Relaxed structures: R-3m La2GeI2(0001) on C2/m As2Te3(001)

7 cells of La2GeI2(0001) on 4 of As2Te3(001), with [10-10] along [1-10]; the film is strained by +0.1% and −3.0% in the plane and +1.5% along its normal. The learned potential PET-MAD placed the film on the substrate, for up to three pairs of terminations. DFT then relaxed up to 6 Å on each side of the interface, with the rest of the substrate held and the rest of the film rigid, and the same atoms of each slab alone.

The interface (48 As, 21 Ge, 42 I, 42 La and 72 Te atoms), relaxed in r2SCAN+rVV10:
225
Lattice="2.0108 7.3267 0 -14.0758 7.3267 0 0 0 76.8" pbc="T T F"
As -10.04 6.978 7.899
As -6.018 6.978 7.899
As -1.996 6.978 7.899
As -12.05 14.304 7.899
Te -4.019 2.103 8.746
Te 0.003 2.103 8.746
Te -10.051 9.429 8.746
Te -6.029 9.429 8.746
Te -8.029 5.908 9.336
Te -4.008 5.908 9.336
Te 0.014 5.908 9.336
Te -10.04 13.234 9.336
As -2.014 1.299 10.715
As -12.068 8.626 10.715
As -8.047 8.626 10.715
As -4.025 8.626 10.715
Te -6.032 3.805 11.812
Te -2.01 3.805 11.812
Te -12.064 11.132 11.812
Te -8.043 11.132 11.812
Te -0.002 0.297 12.468
Te -10.056 7.623 12.468
Te -6.034 7.623 12.468
Te -2.012 7.623 12.468
As -4.022 2.824 13.564
As 0 2.824 13.564
As -10.054 10.151 13.564
As -6.032 10.151 13.564
Te -8.043 5.442 15.024
Te -4.022 5.442 15.024
Te 0 5.442 15.024
Te -10.054 12.769 15.024
Te -2.011 1.92 15.495
Te -12.065 9.246 15.495
Te -8.043 9.246 15.495
Te -4.022 9.246 15.495
As -6.032 4.353 16.522
As -2.011 4.353 16.522
As -12.065 11.68 16.522
As -8.043 11.68 16.522
As 0 0.545 17.776
As -10.054 7.871 17.776
As -6.032 7.871 17.776
As -2.011 7.871 17.776
Te -4.022 2.978 18.802
Te 0 2.978 18.802
Te -10.054 10.305 18.802
Te -6.033 10.305 18.802
Te -12.065 6.782 19.274
Te -8.043 6.782 19.274
Te -4.022 6.782 19.274
Te 0 6.782 19.274
As -2.011 2.074 20.733
As -12.065 9.4 20.733
As -8.043 9.4 20.733
As -4.022 9.4 20.733
Te -6.032 4.606 21.819
Te -2.011 4.606 21.819
Te -12.065 11.932 21.819
Te -8.043 11.932 21.819
Te 0 1.101 22.468
Te -10.054 8.428 22.468
Te -6.032 8.428 22.468
Te -2.011 8.428 22.468
As -4.022 3.634 23.554
As 0 3.634 23.554
As -10.054 10.96 23.554
As -6.032 10.96 23.554
Te -8.043 6.252 25.014
Te -4.022 6.252 25.014
Te 0 6.252 25.014
Te -10.054 13.579 25.014
Te -2.011 2.729 25.485
Te -12.065 10.056 25.485
Te -8.043 10.056 25.485
Te -4.022 10.056 25.485
As -6.032 5.162 26.512
As -2.011 5.162 26.512
As -12.065 12.489 26.512
As -8.043 12.489 26.512
As 0 1.355 27.765
As -10.054 8.681 27.765
As -6.032 8.681 27.765
As -2.011 8.681 27.765
Te -4.022 3.788 28.792
Te 0 3.788 28.792
Te -10.054 11.114 28.792
Te -6.032 11.114 28.792
Te -12.065 7.592 29.263
Te -8.043 7.592 29.263
Te -4.022 7.591 29.263
Te 0 7.591 29.263
As -2.011 2.883 30.723
As -12.065 10.21 30.723
As -8.043 10.21 30.723
As -4.022 10.21 30.723
Te -10.058 5.387 31.849
Te -6.031 5.395 31.846
Te -2.005 5.4 31.849
Te -12.066 12.719 31.852
Te -10.058 9.206 32.433
Te -6.031 9.204 32.438
Te 0.001 1.9 32.456
Te -2.004 9.226 32.461
As -8.056 4.356 33.569
As -4.028 4.384 33.584
As -0.006 4.378 33.586
As -10.068 11.678 33.57
Te -12.077 7.075 34.835
Te -8.095 7.079 34.835
Te -4.045 7.112 34.89
Te 0.018 7.107 34.892
Te -6.014 3.591 35.53
Te -8.032 10.873 35.518
Te -1.999 3.615 35.566
Te -12.059 10.898 35.557
As -10.076 6.022 36.315
As -6.079 6.063 36.328
As -2.002 6.088 36.359
As -12.033 13.373 36.351
I -3.067 2.003 39.319
I -12.803 8.32 39.317
I -5.365 10.402 39.337
I -9.672 11.456 39.334
I 0.095 5.143 39.356
I -4.182 6.205 39.395
I -8.467 7.299 39.368
La -0.602 2.71 41.426
La -4.905 3.755 41.433
La -9.211 4.823 41.427
La -1.73 6.911 41.448
La -10.365 9.012 41.432
La -11.505 13.197 41.428
La -6.043 7.967 41.452
Ge -2.43 4.458 43.135
Ge -6.74 5.51 43.136
Ge -11.05 6.562 43.133
Ge 0.733 7.603 43.139
Ge -3.574 8.65 43.146
Ge -7.89 9.705 43.139
Ge -12.201 10.748 43.132
La -3.122 2.019 44.836
La 0.037 5.159 44.836
La -4.271 6.206 44.836
La -8.58 7.252 44.836
La -12.889 8.299 44.836
La -5.42 10.392 44.836
La -9.729 11.439 44.836
I -0.654 2.716 46.932
I -4.963 3.763 46.932
I -1.803 6.903 46.932
I -6.112 7.95 46.932
I -10.421 8.996 46.932
I -7.261 12.136 46.932
I -11.569 13.183 46.932
I -2.41 4.462 50.324
I -6.719 5.509 50.324
I -11.027 6.556 50.324
I 0.75 7.602 50.324
I -3.559 8.649 50.324
I -7.868 9.696 50.324
I -12.177 10.742 50.324
La -3.101 2.019 52.422
La 0.059 5.159 52.422
La -4.25 6.206 52.422
La -8.559 7.253 52.422
La -12.868 8.299 52.422
La -5.399 10.393 52.422
La -9.708 11.439 52.422
Ge -0.623 2.719 54.118
Ge -4.932 3.765 54.118
Ge -9.241 4.812 54.118
Ge -1.772 6.905 54.118
Ge -6.081 7.952 54.118
Ge -10.39 8.999 54.118
Ge -11.539 13.185 54.118
La -2.452 4.461 55.815
La -6.761 5.508 55.815
La -11.07 6.555 55.815
La 0.708 7.601 55.815
La -3.601 8.648 55.815
La -7.91 9.695 55.815
La -12.219 10.741 55.815
I -3.143 2.019 57.911
I 0.017 5.159 57.911
I -4.292 6.205 57.911
I -8.601 7.252 57.911
I -12.91 8.299 57.911
I -5.441 10.392 57.911
I -9.75 11.439 57.911
I -0.59 2.718 61.303
I -4.899 3.765 61.303
I -9.208 4.811 61.303
I -1.739 6.905 61.303
I -6.048 7.951 61.303
I -10.357 8.998 61.303
I -11.506 13.185 61.303
La -2.43 4.462 63.4
La -6.739 5.508 63.4
La -11.048 6.555 63.4
La 0.729 7.602 63.4
La -3.579 8.648 63.4
La -7.888 9.695 63.4
La -12.197 10.742 63.4
Ge -3.115 2.019 65.108
Ge 0.045 5.159 65.108
Ge -4.264 6.206 65.108
Ge -8.573 7.253 65.108
Ge -12.882 8.299 65.108
Ge -5.413 10.393 65.108
Ge -9.722 11.439 65.108
La -0.636 2.714 66.799
La -4.945 3.761 66.799
La -1.786 6.901 66.799
La -6.095 7.948 66.799
La -10.403 8.994 66.799
La -7.244 12.134 66.799
La -11.552 13.181 66.799
I -2.492 4.452 68.902
I -6.801 5.498 68.902
I -11.11 6.545 68.902
I 0.668 7.592 68.902
I -3.641 8.638 68.902
I -7.95 9.685 68.902
I -12.259 10.732 68.902

The strained slab of R-3m La2GeI2(0001) alone (21 Ge, 42 I and 42 La atoms), relaxed in r2SCAN+rVV10:
105
Lattice="2.0108 7.3267 0 -14.0758 7.3267 0 0 0 43.2" pbc="T T F"
I -3.048 2.028 6.822
I 0.112 5.168 6.822
I -4.197 6.215 6.822
I -8.506 7.262 6.822
I -12.815 8.308 6.822
I -5.347 10.402 6.822
I -9.655 11.448 6.822
La -0.591 2.725 8.915
La -4.9 3.772 8.915
La -9.209 4.819 8.915
La -1.741 6.912 8.915
La -6.049 7.959 8.916
La -10.358 9.006 8.916
La -11.507 13.193 8.916
Ge -2.427 4.466 10.619
Ge -6.736 5.513 10.619
Ge -11.045 6.56 10.619
Ge 0.733 7.606 10.619
Ge -3.576 8.653 10.619
Ge -7.885 9.7 10.618
Ge -12.194 10.746 10.619
La -3.117 2.022 12.317
La 0.043 5.162 12.317
La -4.266 6.208 12.317
La -8.575 7.255 12.317
La -12.883 8.302 12.317
La -5.415 10.395 12.317
La -9.724 11.442 12.317
I -0.648 2.719 14.414
I -4.957 3.766 14.414
I -1.797 6.906 14.414
I -6.106 7.953 14.414
I -10.415 8.999 14.414
I -7.255 12.139 14.414
I -11.564 13.186 14.414
I -2.404 4.465 17.805
I -6.713 5.512 17.805
I -11.022 6.558 17.805
I 0.756 7.605 17.805
I -3.553 8.652 17.805
I -7.862 9.698 17.805
I -12.171 10.745 17.805
La -3.095 2.022 19.903
La 0.065 5.162 19.903
La -4.244 6.209 19.903
La -8.553 7.255 19.903
La -12.862 8.302 19.903
La -5.393 10.395 19.903
La -9.702 11.442 19.903
Ge -0.617 2.721 21.599
Ge -4.926 3.768 21.599
Ge -9.235 4.815 21.599
Ge -1.766 6.908 21.599
Ge -6.075 7.955 21.599
Ge -10.384 9.001 21.599
Ge -11.533 13.188 21.599
La -2.446 4.464 23.296
La -6.755 5.511 23.296
La -11.064 6.557 23.296
La 0.714 7.604 23.296
La -3.595 8.651 23.296
La -7.904 9.697 23.296
La -12.213 10.744 23.296
I -3.138 2.021 25.392
I 0.022 5.161 25.392
I -4.287 6.208 25.392
I -8.595 7.255 25.392
I -12.904 8.301 25.392
I -5.436 10.395 25.392
I -9.745 11.441 25.392
I -0.585 2.721 28.784
I -4.894 3.767 28.784
I -9.202 4.814 28.784
I -1.734 6.907 28.784
I -6.043 7.954 28.784
I -10.351 9.001 28.784
I -11.501 13.187 28.784
La -2.425 4.464 30.882
La -6.734 5.511 30.882
La -11.043 6.558 30.882
La 0.735 7.604 30.882
La -3.574 8.651 30.882
La -7.883 9.698 30.882
La -12.192 10.744 30.882
Ge -3.109 2.022 32.59
Ge 0.051 5.162 32.59
Ge -4.258 6.209 32.59
Ge -8.567 7.255 32.59
Ge -12.876 8.302 32.59
Ge -5.407 10.395 32.59
Ge -9.716 11.442 32.59
La -0.631 2.717 34.281
La -4.94 3.764 34.281
La -1.78 6.904 34.281
La -6.089 7.95 34.281
La -10.398 8.997 34.281
La -7.238 12.137 34.281
La -11.547 13.184 34.281
I -2.486 4.454 36.383
I -6.795 5.501 36.383
I -11.104 6.548 36.383
I 0.673 7.594 36.383
I -3.636 8.641 36.383
I -7.944 9.688 36.383
I -12.253 10.734 36.383
